Relaxed structures from a DFT study of La in place of Zr paired with a vacancy of O at the 180° domain wall on (010) in polar orthorhombic (Pca21) ZrO2

They can include metastable forms and reference structures, such as a clean host or a free molecule. Learned potentials proposed many of the starting structures, and made any amorphous part.

The defect with the wall at one place (LaO175Zr87, charge +1), relaxed in r2SCAN+rVV10:
263
Lattice="5.0826 5.2714 0 -5.0826 5.2714 0 0.0003 -0.0006 55.8337" pbc="T T T"
O -1.281 1.551 0.084
O -3.822 6.339 0.085
O 1.261 6.339 0.085
O -1.281 6.822 0.084
Zr 0.02 2.645 1.278
Zr -2.52 5.245 1.278
Zr 2.563 5.245 1.278
Zr 0.02 7.917 1.278
O 1.278 1.623 2.549
O -1.266 3.667 2.549
O -3.807 4.225 2.549
O 1.275 4.225 2.549
O -1.263 6.269 2.549
O 3.82 6.269 2.549
O 1.278 6.895 2.549
O -1.266 8.938 2.549
Zr -2.551 2.648 3.824
Zr 2.532 2.648 3.824
Zr -0.009 5.246 3.824
Zr -0.008 10.518 3.824
O -1.248 1.554 5.014
O -3.79 6.342 5.015
O 1.293 6.342 5.015
O -1.248 6.825 5.014
O 1.378 3.745 5.162
O -1.163 4.151 5.163
O 3.92 4.151 5.163
O 1.378 9.016 5.162
Zr 0.081 2.52 6.295
Zr -2.46 5.376 6.295
Zr 2.623 5.376 6.295
Zr 0.081 7.792 6.295
O -0.724 6.014 7.331
O 4.358 6.014 7.331
O -3.265 7.154 7.331
O 1.817 7.154 7.331
O -0.768 3.39 7.924
O -3.309 4.507 7.924
O 1.773 4.507 7.924
O -0.768 8.662 7.924
Zr -2.518 2.777 8.97
Zr 2.564 2.777 8.97
Zr 0.023 5.121 8.971
Zr 0.023 10.392 8.971
O -1.235 1.428 9.988
O -3.776 6.47 9.988
O 1.307 6.47 9.988
O -1.235 6.7 9.988
O 1.315 3.839 10.343
O -1.226 4.059 10.343
O 3.856 4.059 10.343
O 1.315 9.11 10.343
Zr 0.033 2.477 11.335
Zr -2.508 5.422 11.335
Zr 2.575 5.422 11.335
Zr 0.033 7.748 11.335
O 1.852 1.921 12.354
O -0.69 5.978 12.354
O 4.393 5.978 12.354
O 1.852 7.193 12.354
O -0.679 3.337 13.041
O -3.221 4.563 13.041
O 1.862 4.563 13.041
O -0.679 8.608 13.041
Zr -2.502 2.789 14.027
Zr 2.58 2.789 14.027
Zr 0.039 5.111 14.027
Zr 0.039 10.383 14.027
O -1.233 1.422 15.052
O -3.774 6.478 15.052
O 1.308 6.478 15.052
O -1.233 6.694 15.052
O 1.324 3.832 15.407
O -1.218 4.068 15.407
O 3.865 4.068 15.407
O 1.324 9.104 15.408
Zr 0.028 2.486 16.391
Zr -2.513 5.415 16.391
Zr 2.569 5.415 16.391
Zr 0.028 7.758 16.391
O 1.766 1.863 17.475
O -0.776 6.038 17.475
O 4.307 6.038 17.475
O 1.766 7.135 17.475
O -0.701 3.379 18.062
O -3.242 4.523 18.062
O 1.84 4.523 18.062
O -0.701 8.651 18.063
Zr -2.442 2.747 19.065
Zr 2.641 2.747 19.066
Zr 0.1 5.157 19.065
Zr 0.101 10.428 19.066
O -1.171 1.514 20.235
O -3.713 6.391 20.236
O 1.37 6.391 20.234
O -1.171 6.785 20.235
O 1.333 3.713 20.383
O -1.208 4.191 20.382
O 3.875 4.191 20.382
O 1.334 8.985 20.383
Zr 0.019 2.605 21.531
Zr -2.521 5.3 21.531
Zr 2.561 5.302 21.531
Zr 0.018 7.877 21.531
O 1.282 1.598 22.845
O -1.259 6.311 22.844
O 3.823 6.311 22.844
O 1.283 6.87 22.843
O -1.179 3.638 22.861
O -3.72 4.271 22.863
O 1.363 4.271 22.861
O -1.178 8.91 22.863
Zr -2.497 2.634 24.077
Zr -5.037 5.277 24.078
Zr 0.046 5.276 24.076
Zr -2.496 7.906 24.076
O 1.285 3.705 25.312
O -1.256 4.205 25.311
O 3.826 4.207 25.315
O 1.284 8.977 25.314
O -1.4 1.536 25.47
O -3.943 6.375 25.472
O 1.141 6.377 25.468
O -1.4 6.807 25.469
Zr -0.07 2.747 26.557
Zr -2.61 5.166 26.556
Zr 2.469 5.168 26.558
Zr -0.072 8.016 26.556
O -1.796 3.394 27.635
O -4.329 4.511 27.643
O 0.74 4.521 27.63
O -1.794 8.67 27.638
O 0.748 1.882 28.224
O -1.795 6.03 28.218
O 3.286 6.035 28.223
O 0.745 7.154 28.224
Zr -0.043 0.146 29.229
Zr -0.046 5.415 29.234
Zr -2.584 7.768 29.233
Zr 2.489 7.775 29.231
O 1.224 3.84 30.281
O -1.323 4.075 30.293
O 3.77 4.082 30.293
O 1.212 9.109 30.317
O -1.358 1.441 30.634
O 1.183 6.476 30.645
O -1.352 6.715 30.631
O -3.901 6.464 30.65
Zr -0.066 2.782 31.597
Zr -2.603 5.112 31.62
Zr 2.492 5.135 31.596
Zr -0.068 8.059 31.61
O 3.209 3.374 32.643
O 0.699 4.543 32.637
O -1.86 3.35 32.668
O 0.723 9.789 32.77
O 0.63 1.92 33.329
O -1.87 6.006 33.295
O 0.639 7.221 33.347
O 3.167 6.007 33.353
Zr -0.056 5.411 34.245
Zr -2.662 7.767 34.259
Zr 2.432 7.769 34.328
Zr -0.117 0.166 34.353
O 1.166 3.819 35.344
O 3.712 4.024 35.325
O -1.368 4.079 35.271
O -1.384 6.676 35.63
O -1.384 1.46 35.713
O -3.915 6.432 35.726
O 1.15 6.462 35.658
O 1.158 9.141 35.712
Zr -2.459 5.176 36.618
Zr -0.106 2.834 36.728
Zr 2.422 5.13 36.68
Zr -0.182 7.909 36.685
O 0.594 4.678 37.662
O -1.908 3.492 37.751
O 3.4 3.57 37.825
O 0.803 2.003 38.276
O -1.824 6.109 38.319
O 3.024 6.133 38.306
O 0.632 7.497 38.447
La 5.017 5.293 39.296
Zr -0.036 5.447 39.474
Zr -2.565 7.764 39.512
Zr 2.525 7.772 39.496
O 1.185 3.876 40.374
O -1.313 4.086 40.414
O 3.685 3.962 40.554
O 1.284 9.051 40.566
O -1.316 1.416 40.813
O 1.242 6.471 40.77
O -3.774 6.577 40.848
O -1.273 6.657 40.791
Zr -0.02 2.78 41.83
Zr -2.579 5.113 41.856
Zr 2.492 5.111 41.868
Zr -0.041 8.043 41.882
O -1.841 3.336 42.821
O -4.41 4.574 42.832
O 0.678 4.565 42.8
O -1.858 8.606 42.877
O 0.686 1.929 43.528
O -1.829 5.98 43.519
O 3.238 5.975 43.523
O 0.722 7.173 43.517
Zr 2.538 7.747 44.544
Zr -0.021 0.154 44.553
Zr -0.016 5.418 44.552
Zr -2.565 7.737 44.565
O 1.234 3.85 45.512
O -1.302 4.047 45.516
O 3.78 4.049 45.528
O 1.239 9.115 45.51
O -1.291 1.411 45.896
O -3.834 6.482 45.903
O 1.252 6.486 45.893
O -1.285 6.672 45.897
Zr -0.02 2.788 46.909
Zr -2.561 5.099 46.907
Zr 2.52 5.105 46.907
Zr -0.017 8.06 46.904
O -1.855 3.326 47.885
O -4.394 4.56 47.886
O 0.686 4.562 47.885
O -1.857 8.596 47.885
O 0.691 1.922 48.587
O -1.85 5.966 48.586
O 3.236 5.967 48.586
O 0.693 7.192 48.584
Zr -0.021 0.146 49.601
Zr -0.022 5.419 49.6
Zr -2.562 7.742 49.6
Zr 2.52 7.741 49.601
O 1.238 3.836 50.587
O -1.303 4.052 50.587
O 3.78 4.052 50.588
O 1.238 9.107 50.588
O -1.294 1.421 50.947
O -3.835 6.466 50.947
O 1.248 6.467 50.946
O -1.293 6.692 50.946
Zr -0.011 2.773 51.964
Zr -2.552 5.115 51.964
Zr 2.53 5.115 51.964
Zr -0.011 8.044 51.964
O -1.766 3.383 53.006
O -4.307 4.504 53.007
O 0.775 4.504 53.006
O -1.766 8.654 53.006
O 0.734 1.879 53.603
O -1.808 6.008 53.603
O 3.275 6.008 53.603
O 0.734 7.15 53.603
Zr -0.07 0.101 54.641
Zr -0.07 5.372 54.641
Zr -2.612 7.787 54.641
Zr 2.471 7.787 54.641
O 1.172 3.741 55.768
O -1.37 4.147 55.769
O 3.713 4.147 55.769
O 1.172 9.012 55.768

The defect with the wall at one place (LaO175Zr87, charge +1), relaxed in r2SCAN+rVV10:
263
Lattice="5.0826 5.2714 0 -5.0826 5.2714 0 0.0003 -0.0006 55.8337" pbc="T T T"
O -1.339 1.556 0.051
O -3.881 6.349 0.052
O 1.201 6.349 0.053
O -1.339 6.828 0.05
Zr -0.029 2.666 1.206
Zr -2.566 5.245 1.207
Zr 2.517 5.245 1.207
Zr -0.028 7.936 1.207
O 1.181 1.637 2.527
O -1.293 3.681 2.51
O -3.835 4.237 2.511
O 1.248 4.236 2.51
O -1.359 6.28 2.526
O 3.723 6.28 2.528
O 1.182 6.909 2.529
O -1.293 8.952 2.51
Zr 2.489 2.648 3.748
Zr -0.047 5.275 3.75
Zr 5.035 5.275 3.749
Zr 2.49 7.92 3.75
O -1.289 1.578 4.98
O -3.831 6.35 4.978
O 1.253 6.35 4.98
O -1.289 6.849 4.976
O 1.388 3.751 5.131
O -1.154 4.179 5.132
O 3.929 4.179 5.133
O 1.388 9.02 5.133
Zr 0.064 2.543 6.228
Zr -2.478 5.39 6.226
Zr 2.606 5.388 6.227
Zr 0.059 7.812 6.226
O 1.787 1.892 7.298
O -0.76 6.045 7.303
O 4.321 6.05 7.307
O 1.772 7.152 7.311
O -0.761 3.416 7.878
O -3.308 4.521 7.878
O 1.781 4.525 7.884
O -0.765 8.683 7.878
Zr -2.504 2.791 8.893
Zr 2.578 2.787 8.902
Zr 0.046 5.157 8.899
Zr 0.036 10.416 8.898
O -3.773 6.478 9.945
O -1.235 1.461 9.963
O 1.322 6.482 9.989
O -1.223 6.735 9.961
O 1.351 3.847 10.306
O -1.192 4.099 10.283
O 3.888 4.101 10.295
O 1.352 9.103 10.302
Zr 0.037 2.517 11.266
Zr -2.489 5.425 11.262
Zr 2.602 5.435 11.277
Zr 0.049 7.777 11.296
O -0.735 0.783 12.349
O 1.798 1.897 12.317
O -0.732 6.025 12.348
O 1.766 7.131 12.466
O -0.672 3.401 12.973
O -3.206 4.544 12.959
O 1.884 4.564 12.994
O -0.679 8.661 12.962
Zr 2.6 2.768 13.914
Zr -4.947 5.193 13.939
Zr -2.416 2.798 14.005
Zr 0.151 5.191 13.952
O -3.678 6.477 15.017
O -1.21 6.729 15
O -1.132 1.5 15.107
O 1.343 3.723 15.312
O -1.125 4.174 15.299
O 3.934 4.153 15.26
O 1.327 6.46 15.334
O -3.668 3.87 15.358
Zr -2.354 5.499 16.274
Zr 2.593 5.174 16.435
Zr -0.019 7.931 16.376
Zr -0.048 2.645 16.482
O -0.824 6.293 17.482
O 1.408 1.507 17.593
O 3.498 6.504 17.681
O -1.42 8.895 17.659
O 1.289 4.323 17.838
O -1.248 3.771 17.857
O 1.183 8.518 17.891
La 0.007 10.401 18.983
Zr -0.106 5.155 19.13
Zr -2.455 2.706 19.227
Zr 2.445 2.751 19.167
O 1.329 6.411 20.033
O -1.242 6.712 20.091
O -1.242 1.471 20.33
O -3.713 6.516 20.257
O 1.201 3.847 20.413
O -1.281 4.046 20.438
O 3.703 3.923 20.491
O 1.337 9.086 20.559
Zr 2.547 5.396 21.541
Zr -0.003 7.743 21.521
Zr 0.057 2.462 21.61
Zr -2.535 5.386 21.58
O -0.696 5.933 22.474
O 1.795 7.143 22.515
O 4.357 5.919 22.559
O -3.264 7.142 22.596
O -0.783 3.332 23.203
O -3.277 4.521 23.237
O 1.762 4.484 23.166
O -0.735 8.576 23.204
Zr -2.575 2.747 24.241
Zr -0.022 5.083 24.235
Zr 2.535 2.766 24.271
Zr -0.01 10.35 24.259
O -1.271 1.391 25.214
O 1.272 6.444 25.203
O -3.811 6.451 25.229
O -1.264 6.651 25.199
O 1.251 3.832 25.579
O -1.286 4.016 25.582
O 3.797 4.018 25.592
O 1.256 9.081 25.597
Zr -0.015 2.444 26.602
Zr -2.553 5.391 26.604
Zr 2.527 5.404 26.606
Zr -0.013 7.708 26.608
O 1.825 1.906 27.576
O -0.72 5.936 27.575
O 4.359 5.942 27.58
O 1.817 7.173 27.579
O -0.734 3.311 28.276
O -3.273 4.533 28.278
O 1.808 4.532 28.274
O -0.73 8.581 28.276
Zr -2.558 2.761 29.297
Zr 2.525 2.759 29.295
Zr -0.016 5.083 29.297
Zr -0.017 10.356 29.296
O -1.274 1.396 30.278
O 1.267 6.45 30.276
O -3.816 6.45 30.277
O -1.274 6.666 30.276
O 1.253 3.811 30.635
O -1.288 4.035 30.637
O 3.795 4.036 30.635
O 1.254 9.082 30.637
Zr -0.027 2.459 31.659
Zr -2.568 5.389 31.657
Zr 2.515 5.388 31.657
Zr -0.027 7.73 31.658
O 1.729 1.85 32.694
O -0.813 5.998 32.693
O 4.27 5.998 32.694
O 1.729 7.122 32.694
O -0.774 3.354 33.291
O -3.316 4.495 33.29
O 1.766 4.495 33.289
O -0.775 8.626 33.29
Zr -2.513 2.718 34.333
Zr 2.57 2.718 34.333
Zr 0.031 5.135 34.333
Zr 0.031 10.406 34.333
O -1.208 1.496 35.455
O -3.748 6.36 35.452
O 1.334 6.36 35.452
O -1.207 6.767 35.455
O 1.237 3.686 35.605
O -1.305 4.171 35.602
O 3.778 4.17 35.602
O 1.237 8.957 35.605
Zr -0.065 2.597 36.803
Zr -2.602 5.265 36.803
Zr 2.481 5.265 36.803
Zr -0.065 7.868 36.803
O 1.229 1.578 38.067
O -1.33 3.621 38.062
O -3.871 4.247 38.064
O 1.212 4.247 38.064
O -1.313 6.29 38.067
O 3.769 6.29 38.068
O 1.229 6.849 38.067
O -1.33 8.892 38.062
Zr -0.028 5.277 39.347
Zr 5.055 5.277 39.347
Zr -2.573 7.87 39.347
Zr 2.509 7.87 39.348
O 1.21 3.699 40.531
O -1.332 4.18 40.528
O 3.75 4.18 40.528
O 1.21 8.971 40.531
O -1.409 1.505 40.679
O -3.949 6.375 40.677
O 1.133 6.375 40.676
O -1.409 6.777 40.679
Zr -0.116 2.734 41.815
Zr -2.655 5.149 41.815
Zr 2.427 5.149 41.815
Zr -0.116 8.005 41.815
O -1.852 3.372 42.844
O 3.23 3.372 42.844
O 0.688 4.514 42.843
O 0.688 9.785 42.843
O 0.741 1.865 43.437
O -1.801 6.021 43.437
O 3.282 6.021 43.437
O 0.741 7.137 43.437
Zr -0.05 0.137 44.489
Zr -0.05 5.408 44.489
Zr -2.591 7.75 44.49
Zr 2.491 7.75 44.49
O 1.207 3.83 45.498
O -1.334 4.059 45.498
O 3.748 4.059 45.498
O 1.207 9.102 45.498
O -1.338 1.418 45.855
O -3.88 6.471 45.855
O 1.203 6.471 45.855
O -1.338 6.689 45.855
Zr -0.058 2.783 46.851
Zr -2.599 5.108 46.851
Zr 2.484 5.108 46.851
Zr -0.058 8.054 46.851
O -1.878 3.337 47.862
O 3.205 3.337 47.862
O 0.663 4.555 47.862
O 0.663 9.826 47.862
O 0.659 1.924 48.551
O -1.883 5.969 48.551
O 3.2 5.969 48.551
O 0.659 7.195 48.551
Zr -0.058 0.15 49.541
Zr -0.058 5.422 49.541
Zr -2.599 7.743 49.541
Zr 2.483 7.743 49.541
O 1.214 3.84 50.558
O -1.328 4.055 50.558
O 3.755 4.055 50.558
O 1.214 9.112 50.558
O -1.339 1.428 50.915
O -3.88 6.467 50.915
O 1.202 6.467 50.915
O -1.339 6.7 50.915
Zr -0.045 2.777 51.902
Zr -2.585 5.12 51.903
Zr 2.497 5.12 51.903
Zr -0.045 8.049 51.902
O -1.785 3.398 52.978
O -4.327 4.5 52.978
O 0.756 4.5 52.978
O -1.785 8.669 52.978
O 0.688 1.886 53.568
O -1.853 6.012 53.568
O 3.229 6.012 53.569
O 0.689 7.157 53.568
Zr 2.429 2.52 54.576
Zr -0.11 5.382 54.576
Zr 4.973 5.382 54.576
Zr 2.429 7.791 54.576
O 1.157 3.755 55.736
O -1.385 4.149 55.737
O 3.698 4.149 55.738
O 1.157 9.026 55.737

The defect with the wall at one place (LaO175Zr87, charge +1), relaxed in r2SCAN+rVV10:
263
Lattice="5.0826 5.2714 0 -5.0826 5.2714 0 0.0003 -0.0006 55.8337" pbc="T T T"
O -1.292 1.548 0.065
O -3.834 6.342 0.066
O 1.249 6.342 0.066
O -1.292 6.819 0.065
Zr 0.002 2.654 1.247
Zr -2.537 5.237 1.247
Zr 2.545 5.238 1.247
Zr 0.002 7.925 1.247
O 1.227 1.627 2.541
O -1.292 3.664 2.528
O -3.834 4.231 2.528
O 1.249 4.231 2.528
O -1.313 6.269 2.539
O 3.769 6.269 2.539
O 1.227 6.898 2.541
O -1.292 8.935 2.528
Zr 2.497 2.648 3.796
Zr -0.042 5.251 3.797
Zr 5.04 5.251 3.797
Zr 2.497 7.919 3.796
O -1.293 1.558 5.002
O -3.834 6.343 5.003
O 1.248 6.343 5.003
O -1.293 6.829 5.002
O 1.345 3.744 5.146
O -1.195 4.157 5.148
O 3.887 4.157 5.148
O 1.346 9.015 5.146
Zr 0.038 2.526 6.272
Zr -2.503 5.376 6.273
Zr 2.58 5.376 6.273
Zr 0.038 7.797 6.273
O 1.769 1.884 7.319
O -0.772 6.019 7.319
O 4.31 6.019 7.319
O 1.769 7.156 7.319
O -0.815 3.391 7.912
O -3.357 4.513 7.912
O 1.726 4.513 7.912
O -0.815 8.663 7.912
Zr -2.571 2.781 8.951
Zr 2.511 2.781 8.952
Zr -0.03 5.122 8.952
Zr -0.03 10.394 8.952
O -1.294 1.429 9.978
O -3.836 6.475 9.978
O 1.247 6.475 9.978
O -1.294 6.7 9.978
O 1.261 3.842 10.335
O -1.28 4.062 10.335
O 3.802 4.062 10.336
O 1.261 9.113 10.335
Zr -0.026 2.479 11.319
Zr -2.568 5.425 11.319
Zr 2.515 5.425 11.319
Zr -0.026 7.751 11.319
O 1.797 1.928 12.34
O -0.745 5.977 12.34
O 4.337 5.977 12.341
O 1.796 7.199 12.341
O -0.74 3.333 13.041
O -3.283 4.572 13.041
O 1.801 4.572 13.041
O -0.74 8.604 13.042
Zr -2.579 2.797 14.016
Zr 2.503 2.797 14.015
Zr -0.037 5.108 14.015
Zr -0.038 10.379 14.016
O -1.314 1.411 15.032
O -3.856 6.494 15.029
O 1.226 6.494 15.032
O -1.315 6.682 15.03
O 1.245 3.854 15.414
O -1.296 4.053 15.413
O 3.787 4.051 15.415
O 1.245 9.125 15.415
Zr -0.045 2.477 16.371
Zr -2.587 5.431 16.369
Zr 2.495 5.429 16.372
Zr -0.046 7.747 16.371
O 1.781 1.927 17.4
O -0.766 5.981 17.404
O 4.323 5.979 17.403
O 1.777 7.195 17.405
O -0.744 3.335 18.101
O -3.289 4.573 18.105
O 1.804 4.577 18.107
O -0.738 8.596 18.109
Zr -2.583 2.805 19.064
Zr 2.505 2.787 19.071
Zr -0.036 5.116 19.068
Zr -0.037 10.38 19.065
O -1.322 1.426 20.097
O -3.861 6.477 20.093
O 1.222 6.498 20.117
O -1.324 6.689 20.119
O 1.246 3.843 20.46
O -1.297 4.077 20.456
O 3.791 4.067 20.472
O 1.253 9.11 20.494
Zr -0.061 2.497 21.424
Zr -2.605 5.412 21.444
Zr 2.5 5.434 21.407
Zr -0.056 7.762 21.455
O 1.7 1.877 22.476
O -0.86 6.024 22.522
O 4.254 6.019 22.499
O 1.69 7.122 22.586
O -0.807 3.361 23.106
O 1.78 4.517 23.091
O -3.328 4.533 23.198
O -0.737 8.619 23.158
Zr 2.509 2.754 24.089
Zr 0.079 5.162 24.068
Zr -0.008 10.484 24.129
Zr -2.564 2.804 24.175
O -3.782 6.462 25.179
O -1.261 1.548 25.286
O 1.24 6.495 25.34
O -1.295 6.751 25.284
O 1.224 3.735 25.394
O -1.266 4.232 25.368
O 3.756 4.189 25.383
O 1.249 9.149 25.77
Zr 2.495 5.293 26.55
Zr -2.481 5.467 26.462
Zr -0.158 7.858 26.594
Zr -0.188 2.777 26.664
O 0.948 4.545 27.696
O 1.246 1.706 27.807
O -1.728 3.786 27.791
O 3.59 6.495 27.849
O -1.426 9.009 27.819
O -1.336 6.384 27.928
O 1.021 7.327 28.145
La -5.024 5.294 29.149
Zr -2.422 2.548 29.331
Zr 0.064 5.424 29.299
Zr -2.437 7.826 29.303
O 1.261 3.801 30.241
O -1.216 4.138 30.348
O 3.768 4.006 30.444
O 1.368 9.008 30.406
O -1.172 6.719 30.542
O -1.212 1.44 30.611
O 1.355 6.418 30.579
O -3.653 6.561 30.646
Zr 0.075 2.763 31.697
Zr -2.503 5.125 31.724
Zr 2.576 5.111 31.738
Zr 0.037 8.025 31.736
O -1.729 3.336 32.7
O -4.295 4.548 32.689
O 0.802 4.528 32.679
O -1.731 8.606 32.758
O -1.68 6 33.333
O 0.857 7.139 33.339
O 0.83 1.886 33.36
O 3.378 5.986 33.354
Zr 0.075 0.137 34.413
Zr 0.083 5.406 34.412
Zr -2.468 7.733 34.427
Zr 2.633 7.742 34.401
O 1.321 3.832 35.373
O -1.216 4.048 35.376
O 3.865 4.048 35.392
O 1.324 9.099 35.365
O -1.197 1.403 35.745
O 1.343 6.474 35.745
O -1.194 6.664 35.745
O -3.742 6.468 35.757
Zr 0.063 2.78 36.774
Zr -2.477 5.088 36.774
Zr 2.603 5.095 36.774
Zr 0.066 8.053 36.77
O -1.78 3.309 37.738
O -4.318 4.556 37.741
O 0.761 4.559 37.74
O -1.781 8.58 37.74
O 0.773 1.912 38.449
O -1.767 5.958 38.448
O 3.319 5.959 38.448
O 0.776 7.182 38.446
Zr 0.065 0.143 39.47
Zr 0.064 5.415 39.47
Zr -2.478 7.729 39.469
Zr 2.605 7.729 39.471
O 1.316 3.841 40.429
O -1.226 4.032 40.428
O 3.857 4.032 40.429
O 1.316 9.111 40.43
O -1.212 1.391 40.818
O -3.753 6.481 40.818
O 1.33 6.482 40.818
O -1.212 6.663 40.817
Zr 0.053 2.784 41.821
Zr -2.488 5.09 41.821
Zr 2.595 5.09 41.821
Zr 0.053 8.056 41.821
O -1.797 3.312 42.795
O -4.338 4.563 42.795
O 0.744 4.563 42.794
O -1.797 8.583 42.795
O 0.747 1.919 43.51
O -1.794 5.956 43.51
O 3.288 5.956 43.511
O 0.747 7.191 43.51
Zr 0.042 0.146 44.519
Zr 0.042 5.417 44.519
Zr -2.499 7.731 44.519
Zr 2.583 7.731 44.519
O 1.297 3.843 45.488
O -1.244 4.034 45.488
O 3.838 4.034 45.488
O 1.297 9.115 45.488
O -1.236 1.396 45.875
O -3.777 6.482 45.875
O 1.305 6.482 45.875
O -1.236 6.667 45.875
Zr 0.033 2.785 46.871
Zr -2.508 5.094 46.871
Zr 2.574 5.094 46.871
Zr 0.033 8.056 46.87
O -1.808 3.321 47.86
O -4.35 4.558 47.86
O 0.733 4.558 47.86
O -1.808 8.593 47.86
O 0.725 1.919 48.563
O -1.816 5.961 48.563
O 3.266 5.961 48.563
O 0.725 7.191 48.563
Zr 0.009 0.143 49.566
Zr 0.009 5.415 49.566
Zr -2.533 7.738 49.566
Zr 2.55 7.738 49.566
O 1.267 3.833 50.565
O -1.274 4.049 50.565
O 3.808 4.049 50.565
O 1.267 9.104 50.565
O -1.271 1.419 50.923
O -3.813 6.464 50.923
O 1.27 6.464 50.923
O -1.271 6.69 50.923
Zr 0.01 2.772 51.931
Zr -2.532 5.111 51.932
Zr 2.551 5.111 51.932
Zr 0.01 8.044 51.931
O -1.743 3.384 52.988
O -4.285 4.5 52.988
O 0.798 4.5 52.988
O -1.743 8.655 52.988
O 0.739 1.876 53.581
O -1.803 6.008 53.581
O 3.28 6.008 53.581
O 0.739 7.147 53.581
Zr -0.069 0.099 54.61
Zr -0.069 5.371 54.61
Zr -2.612 7.787 54.609
Zr 2.471 7.787 54.609
O 1.176 3.742 55.75
O -1.366 4.146 55.752
O 3.717 4.146 55.752
O 1.175 9.013 55.75
